Relaxed structures: ErAs on CdSe(10-10)

The contact is strained to fit the semiconductor's face, in one or more orientations, and the learned potential PET-MAD chose the terminations. DFT then relaxed each cell, with the semiconductor's middle held.

A periodic cell with two interfaces (As16Cd24Er22Se30), relaxed in r2SCAN:
92
Lattice="4.3461 7.0889 0 -4.3461 7.0889 0 3.536 0.1842 41.3006" pbc="T T T"
Se 0 0.879 0.627
Cd 0 3.544 0.627
Se 0 7.968 0.627
Cd 0 10.633 0.627
Se 0 4.424 3.136
Cd 0 7.088 3.136
Cd 4.346 7.089 3.136
Se 0 11.513 3.136
Cd 2.173 3.544 4.391
Se -2.173 7.968 4.391
Se 2.173 7.968 4.391
Cd 2.173 10.633 4.391
Se 2.131 4.566 6.809
Se 2.183 11.514 6.834
Cd -2.306 7.104 6.889
Cd 2.053 7.227 7.032
Cd -0.056 10.572 7.983
Se 4.28 8.212 8.225
Cd 0.051 3.856 8.354
Se -0.38 7.956 8.579
Se 0.303 12.058 10.117
Cd 1.784 4.969 10.378
Er -2.852 7.44 10.418
Cd -1.422 4.099 10.714
Se 0.318 2.112 12.409
Se -1.917 5.94 12.742
Se 0.184 9.382 12.741
Se 2.278 5.87 12.841
Er 2.382 3.408 14.185
Er 4.475 7.004 14.268
Er 0.194 7.065 14.295
Er 2.222 10.534 14.267
As 0.133 4.582 15.813
As -2.042 8.16 15.861
As 2.36 8.18 15.866
As 0.157 11.707 15.851
Er 2.311 5.783 17.486
Er 0.135 9.347 17.515
Er 4.504 9.349 17.485
Er 2.33 12.88 17.487
As 2.321 3.412 19.095
As 0.151 6.949 19.083
As 4.484 6.946 19.092
As 2.314 10.496 19.101
Er 2.31 1.025 20.706
Er 0.133 4.578 20.707
Er 4.497 4.58 20.71
Er 2.319 8.12 20.699
As 2.312 5.745 22.343
As 0.132 9.284 22.33
As 4.493 9.284 22.326
As 2.316 12.837 22.334
Er 2.303 3.352 23.896
Er 0.156 6.905 23.919
Er 4.472 6.91 23.918
Er 2.319 10.428 23.916
As 2.309 0.99 25.581
As 0.111 4.524 25.565
As 4.52 4.52 25.553
As 2.311 8.112 25.61
Er 2.347 5.638 27.11
Er 2.299 12.775 27.079
Er 0.059 9.25 27.154
Er 4.557 9.265 27.221
Se 2.392 3.332 28.695
Se 0.215 6.754 28.674
Se 4.356 6.857 28.699
Se 2.387 10.544 28.944
Cd 2.511 7.835 30.331
Er 3.419 12.418 30.855
Se 2.375 0.737 31.088
Cd 0.16 9.404 31.203
Se 1.129 4.716 32.805
Se 1.333 11.548 32.822
Cd 1.53 7.406 32.958
Cd 5.882 7.26 33.442
Cd 3.385 3.842 34.339
Se 3.644 8.16 34.437
Cd 3.493 10.855 34.379
Se -0.571 8.287 34.52
Se 3.536 4.608 36.909
Cd -0.81 7.273 36.909
Cd 3.536 7.273 36.909
Se 3.536 11.697 36.909
Cd 1.363 3.728 38.164
Se 1.363 8.152 38.164
Se 5.709 8.152 38.164
Cd 1.363 10.817 38.164
Se 1.363 4.608 40.673
Se 5.709 4.608 40.673
Cd 1.363 7.273 40.673
Cd 5.709 7.273 40.673
